Relaxed structures from a DFT study of Ti at the Σ3 (111)[1-10] symmetric tilt grain boundary in fcc Rh

They can include metastable forms and reference structures, such as a clean host or a free molecule. Learned potentials proposed many of the starting structures, and made any amorphous part.

A periodic cell (Rh143Ti), relaxed in r2SCAN with the first 12 atoms held:
144
Lattice="8.0623 4.6548 0 -8.0623 4.6548 0 0 0 26.3366" pbc="T T T"
Rh -0.672 1.163 0
Rh 2.016 1.164 0
Rh -4.703 3.491 0
Rh -2.016 3.491 0
Rh 0.672 3.491 0
Rh 3.359 3.491 0
Rh 6.047 3.491 0
Rh -3.359 5.818 0
Rh -0.672 5.818 0
Rh 2.016 5.818 0
Rh 4.703 5.818 0
Rh 0.672 8.146 0
Rh 0.67 0.387 2.199
Rh -3.361 2.714 2.199
Rh -0.674 2.714 2.199
Rh 2.013 2.714 2.199
Rh -4.707 5.04 2.202
Rh -2.017 5.042 2.2
Rh 0.672 5.04 2.202
Rh 3.357 5.041 2.199
Rh 6.045 5.043 2.202
Rh -3.36 7.368 2.2
Rh -0.674 7.368 2.2
Rh 2.014 7.369 2.199
Rh -2.019 1.937 4.389
Rh 0.668 1.937 4.387
Rh -6.051 4.264 4.389
Rh -3.363 4.265 4.385
Rh -0.675 4.265 4.385
Rh 2.012 4.264 4.389
Rh 4.7 4.264 4.385
Rh 7.386 4.264 4.385
Rh -4.706 6.591 4.385
Rh -2.019 6.592 4.392
Rh 0.668 6.591 4.385
Rh 3.356 6.591 4.387
Rh -0.675 1.155 6.587
Rh 2.015 1.164 6.586
Rh -4.702 3.49 6.586
Rh -2.021 3.475 6.565
Rh 0.662 3.49 6.587
Rh 3.344 3.494 6.565
Rh -3.361 5.817 6.587
Rh -0.678 5.817 6.587
Rh 2.007 5.819 6.587
Rh 4.697 5.81 6.587
Rh -2.02 8.14 6.587
Rh 0.679 8.149 6.565
Rh -3.362 2.711 8.783
Rh -0.679 2.711 8.784
Rh 2.011 2.714 8.783
Rh -7.394 5.038 8.783
Rh -4.705 5.041 8.787
Rh -2.02 5.046 8.788
Rh 0.664 5.041 8.787
Rh 3.353 5.038 8.784
Rh 6.042 5.036 8.787
Rh -3.358 7.363 8.788
Rh -0.684 7.363 8.788
Rh 2.01 7.369 8.783
Rh -2.022 1.935 10.97
Rh 0.665 1.935 10.971
Rh 4.707 4.244 10.97
Rh -6.054 4.262 10.969
Rh -3.354 4.281 10.969
Rh -0.69 4.281 10.97
Rh 2.009 4.262 10.97
Rh -4.688 6.591 10.969
Ti -2.022 6.59 11.006
Rh 0.643 6.59 10.97
Rh 3.353 6.59 10.971
Rh -0.69 8.898 10.97
Rh -0.68 1.159 13.168
Rh 2.007 1.158 13.168
Rh -4.712 3.485 13.168
Rh -2.025 3.487 13.167
Rh 0.664 3.485 13.168
Rh 3.352 3.484 13.167
Rh 6.039 3.496 13.163
Rh -3.377 5.808 13.163
Rh -0.671 5.808 13.163
Rh 2.008 5.813 13.168
Rh 4.694 5.814 13.168
Rh 0.663 8.14 13.167
Rh -2.021 1.933 15.371
Rh 0.667 1.936 15.371
Rh 3.353 1.941 15.374
Rh -6.05 4.264 15.372
Rh -3.361 4.26 15.374
Rh -0.681 4.26 15.373
Rh 2.008 4.265 15.371
Rh 4.693 4.261 15.373
Rh -2.02 6.591 15.359
Rh 0.667 6.595 15.373
Rh 3.354 6.591 15.371
Rh -0.672 8.916 15.373
Rh 0.668 0.385 17.559
Rh -3.364 2.71 17.559
Rh -0.677 2.71 17.559
Rh 2.01 2.713 17.559
Rh -4.707 5.039 17.559
Rh -2.021 5.04 17.556
Rh 0.666 5.04 17.559
Rh 3.353 5.04 17.559
Rh 6.042 5.038 17.559
Rh -3.364 7.366 17.556
Rh -0.678 7.366 17.557
Rh 2.011 7.367 17.559
Rh -0.676 1.161 19.753
Rh 2.011 1.161 19.753
Rh -4.708 3.488 19.753
Rh -2.02 3.489 19.754
Rh 0.668 3.488 19.753
Rh 3.356 3.488 19.754
Rh 6.043 3.488 19.754
Rh -3.363 5.816 19.754
Rh -0.676 5.816 19.754
Rh 2.012 5.815 19.753
Rh 4.699 5.816 19.753
Rh 0.667 8.143 19.754
Rh -2.018 1.937 21.949
Rh 0.669 1.938 21.949
Rh -6.049 4.265 21.949
Rh 2.013 4.265 21.949
Rh 7.388 4.265 21.95
Rh -2.018 6.592 21.949
Rh 0.669 6.593 21.95
Rh 3.357 6.592 21.949
Rh 3.357 1.938 21.95
Rh -3.362 4.265 21.95
Rh -0.675 4.265 21.95
Rh 4.7 4.265 21.95
Rh 0.67 0.386 24.136
Rh -3.361 2.714 24.137
Rh -0.674 2.714 24.136
Rh 2.014 2.714 24.137
Rh 4.701 2.714 24.137
Rh -4.705 5.041 24.137
Rh -2.018 5.042 24.137
Rh 0.67 5.041 24.137
Rh 3.357 5.041 24.136
Rh 6.045 5.041 24.137
Rh -0.674 7.368 24.137
Rh 2.013 7.368 24.136

A periodic cell (Rh143Ti), relaxed in r2SCAN with the first 12 atoms held:
144
Lattice="8.0623 4.6548 0 -8.0623 4.6548 0 0 0 26.3366" pbc="T T T"
Rh -0.672 1.163 0
Rh 2.016 1.164 0
Rh -4.703 3.491 0
Rh -2.016 3.491 0
Rh 0.672 3.491 0
Rh 3.359 3.491 0
Rh 6.047 3.491 0
Rh -3.359 5.818 0
Rh -0.672 5.818 0
Rh 2.016 5.818 0
Rh 4.703 5.818 0
Rh 0.672 8.146 0
Rh 0.67 0.386 2.2
Rh -3.361 2.714 2.2
Rh -0.674 2.714 2.2
Rh 2.014 2.714 2.2
Rh -4.704 5.042 2.2
Rh -2.018 5.042 2.2
Rh 0.67 5.041 2.2
Rh 3.358 5.041 2.2
Rh 6.045 5.041 2.201
Rh -3.361 7.368 2.2
Rh -0.674 7.369 2.2
Rh 2.014 7.369 2.2
Rh -2.019 1.937 4.386
Rh 0.668 1.937 4.386
Rh -6.052 4.263 4.391
Rh -3.363 4.265 4.388
Rh -0.673 4.263 4.39
Rh 2.012 4.264 4.386
Rh 4.699 4.267 4.391
Rh 7.387 4.264 4.386
Rh -4.706 6.591 4.388
Rh -2.02 6.591 4.388
Rh 0.668 6.592 4.386
Rh 3.356 6.592 4.386
Rh -0.676 1.161 6.583
Rh -4.707 3.49 6.582
Rh -2.021 3.49 6.581
Rh 0.666 3.488 6.584
Rh 3.356 3.487 6.581
Rh -6.049 5.815 6.582
Rh -3.364 5.816 6.591
Rh -0.678 5.815 6.582
Rh 2.011 5.815 6.583
Rh 4.698 5.814 6.584
Rh -2.021 8.141 6.582
Rh 0.669 8.144 6.585
Rh 0.67 0.388 8.783
Rh -3.365 2.696 8.758
Rh -0.682 2.713 8.782
Rh 1.996 2.719 8.758
Rh -4.706 5.041 8.788
Rh -2.022 5.04 8.788
Rh 0.664 5.043 8.782
Rh 3.353 5.034 8.782
Rh 6.044 5.034 8.782
Rh -3.364 7.365 8.788
Rh -0.664 7.374 8.758
Rh 2.015 7.368 8.783
Rh -2.025 1.937 10.969
Rh 0.668 1.937 10.97
Rh -6.051 4.264 10.972
Rh -3.365 4.272 10.99
Rh -0.681 4.264 10.971
Rh 2.009 4.259 10.969
Rh 4.696 4.26 10.971
Rh -4.701 6.586 10.99
Rh -2.031 6.585 10.989
Rh 0.663 6.591 10.97
Rh 3.356 6.591 10.969
Rh -0.678 8.914 10.97
Rh -0.68 1.159 13.169
Rh -4.71 3.495 13.169
Rh -2.024 3.496 13.169
Rh 0.664 3.486 13.169
Rh 3.36 3.48 13.169
Rh -6.046 5.81 13.169
Ti -3.368 5.813 13.17
Rh -0.689 5.809 13.169
Rh 2.008 5.813 13.169
Rh 4.695 5.814 13.169
Rh -2.032 8.135 13.169
Rh 0.664 8.141 13.169
Rh -3.365 4.272 15.348
Rh -4.701 6.586 15.348
Rh -2.031 6.585 15.348
Rh -2.024 1.937 15.368
Rh 0.668 1.938 15.368
Rh -6.051 4.264 15.366
Rh -0.681 4.264 15.367
Rh 2.009 4.259 15.368
Rh 4.697 4.26 15.367
Rh 0.663 6.592 15.368
Rh 3.356 6.591 15.368
Rh -0.678 8.914 15.368
Rh -4.707 5.04 17.55
Rh -2.023 5.04 17.55
Rh 0.67 0.388 17.555
Rh -3.365 2.695 17.58
Rh -0.683 2.712 17.555
Rh 1.996 2.719 17.58
Rh 0.663 5.043 17.555
Rh 3.352 5.034 17.555
Rh 6.043 5.034 17.555
Rh -3.365 7.364 17.55
Rh -0.665 7.374 17.579
Rh 2.015 7.367 17.555
Rh -3.364 5.815 19.746
Rh -0.677 1.161 19.754
Rh -4.707 3.49 19.756
Rh -2.021 3.49 19.756
Rh 0.666 3.489 19.753
Rh 3.356 3.486 19.756
Rh -6.049 5.815 19.756
Rh -0.678 5.815 19.756
Rh 2.011 5.815 19.754
Rh 4.698 5.814 19.753
Rh -2.021 8.142 19.756
Rh 0.668 8.143 19.753
Rh -6.052 4.264 21.946
Rh -3.362 4.266 21.949
Rh -0.673 4.263 21.947
Rh 4.7 4.267 21.947
Rh -4.705 6.592 21.949
Rh -2.019 6.592 21.949
Rh -2.018 1.937 21.951
Rh 0.669 1.938 21.951
Rh 2.013 4.265 21.951
Rh 7.388 4.265 21.951
Rh 0.669 6.593 21.951
Rh 3.356 6.592 21.951
Rh 0.669 0.386 24.136
Rh -3.362 2.714 24.137
Rh -0.674 2.714 24.137
Rh 2.014 2.713 24.136
Rh -4.705 5.041 24.137
Rh -2.018 5.041 24.137
Rh 0.669 5.041 24.136
Rh 3.357 5.041 24.136
Rh 6.044 5.041 24.136
Rh -3.362 7.368 24.137
Rh -0.675 7.368 24.136
Rh 2.013 7.368 24.136

A slab (Rh143Ti, net moment 2.7 μB), relaxed in r2SCAN with the first 12 atoms held:
144
Lattice="8.0623 4.6548 0 -8.0623 4.6548 0 0 0 37.06" pbc="T T F"
Rh -0.671 1.163 19.633
Rh -4.702 3.491 19.633
Rh -2.015 3.491 19.633
Rh 0.672 3.491 19.633
Rh 3.36 3.491 19.633
Rh 6.047 3.491 19.633
Rh -6.046 5.818 19.633
Rh -3.359 5.818 19.633
Rh -0.671 5.818 19.633
Rh 2.016 5.818 19.633
Rh 4.704 5.818 19.633
Rh 0.672 8.146 19.633
Rh -0.678 1.166 6.513
Rh -4.718 3.485 6.521
Rh -2.013 3.492 6.498
Rh 0.658 3.493 6.498
Rh 3.363 3.486 6.521
Rh 6.039 3.498 6.521
Rh -6.045 5.808 6.521
Rh -3.361 5.812 6.513
Rh -0.677 5.805 6.498
Rh 2.004 5.811 6.511
Rh 4.691 5.808 6.521
Rh 0.67 8.152 6.521
Ti -0.676 4.264 8.574
Rh 3.354 1.939 8.667
Rh -2.005 1.959 8.66
Rh 0.655 1.96 8.66
Rh -6.05 4.265 8.667
Rh -3.337 4.266 8.66
Rh 1.986 4.265 8.661
Rh 4.7 4.264 8.667
Rh -2.007 6.569 8.66
Rh 0.656 6.569 8.661
Rh 3.357 6.593 8.666
Rh -0.675 8.918 8.667
Rh 0.668 0.386 10.835
Rh -3.357 2.716 10.835
Rh -0.675 2.721 10.836
Rh 2.006 2.716 10.836
Rh -4.706 5.04 10.835
Rh -2.012 5.037 10.836
Rh 0.661 5.036 10.837
Rh 3.355 5.04 10.835
Rh 6.044 5.041 10.835
Rh -3.363 7.367 10.835
Rh -0.675 7.361 10.836
Rh 2.012 7.367 10.835
Rh 2.009 1.163 13.043
Rh -4.704 3.491 13.043
Rh -2.017 3.49 13.041
Rh 0.666 3.49 13.041
Rh 3.353 3.491 13.043
Rh -0.676 5.814 13.041
Rh 4.703 5.818 13.043
Rh -2.02 8.14 13.043
Rh 0.669 8.14 13.043
Rh -0.676 1.15 13.062
Rh -3.373 5.822 13.062
Rh 2.021 5.822 13.062
Rh -2.018 1.939 15.246
Rh 0.671 1.939 15.247
Rh -6.049 4.265 15.242
Rh -3.361 4.264 15.246
Rh -0.674 4.265 15.238
Rh 2.013 4.264 15.246
Rh 4.701 4.265 15.242
Rh 7.388 4.268 15.239
Rh -4.703 6.592 15.239
Rh -2.016 6.593 15.247
Rh 0.669 6.593 15.246
Rh 3.355 6.592 15.239
Rh -3.362 2.713 17.429
Rh -0.672 2.715 17.432
Rh 2.017 2.713 17.43
Rh 4.702 2.715 17.433
Rh -7.391 5.041 17.433
Rh -4.704 5.042 17.433
Rh -2.016 5.042 17.432
Rh 0.671 5.042 17.432
Rh 3.359 5.042 17.433
Rh 6.046 5.041 17.433
Rh -0.672 7.371 17.43
Rh 2.016 7.37 17.433
Rh 0.672 0.388 21.835
Rh -3.359 2.715 21.835
Rh -0.672 2.715 21.836
Rh 2.016 2.715 21.835
Rh 4.703 2.715 21.835
Rh -4.703 5.042 21.835
Rh -2.015 5.042 21.835
Rh 0.672 5.042 21.835
Rh 3.359 5.042 21.835
Rh 6.047 5.042 21.835
Rh -0.672 7.37 21.835
Rh 2.016 7.37 21.835
Rh -2.016 1.938 24.024
Rh 0.671 1.938 24.024
Rh 3.358 1.939 24.023
Rh -6.047 4.266 24.024
Rh -3.36 4.266 24.023
Rh -0.672 4.266 24.024
Rh 2.015 4.266 24.023
Rh 4.702 4.266 24.024
Rh 7.39 4.266 24.023
Rh -2.016 6.593 24.024
Rh 0.671 6.593 24.023
Rh 3.359 6.593 24.023
Rh -0.674 1.162 26.23
Rh 2.014 1.162 26.23
Rh -4.705 3.489 26.23
Rh -2.018 3.489 26.23
Rh 0.67 3.489 26.23
Rh 3.357 3.489 26.23
Rh 6.045 3.489 26.23
Rh -3.361 5.817 26.23
Rh -0.674 5.817 26.23
Rh 2.013 5.817 26.23
Rh 4.701 5.817 26.23
Rh 0.67 8.144 26.23
Rh 0.671 0.387 28.408
Rh -3.361 2.714 28.408
Rh -0.673 2.714 28.408
Rh 2.014 2.714 28.408
Rh 4.702 2.714 28.408
Rh -4.704 5.041 28.408
Rh -2.017 5.041 28.408
Rh 0.671 5.041 28.408
Rh 3.358 5.041 28.408
Rh 6.046 5.041 28.408
Rh -0.673 7.369 28.408
Rh 2.014 7.369 28.408
Rh -2.019 1.937 30.561
Rh 0.668 1.937 30.561
Rh 3.356 1.937 30.561
Rh -6.05 4.264 30.561
Rh -3.363 4.264 30.561
Rh -0.676 4.264 30.561
Rh 2.012 4.264 30.561
Rh 4.699 4.264 30.561
Rh 7.387 4.264 30.561
Rh -2.019 6.591 30.561
Rh 0.668 6.592 30.561
Rh 3.356 6.591 30.561
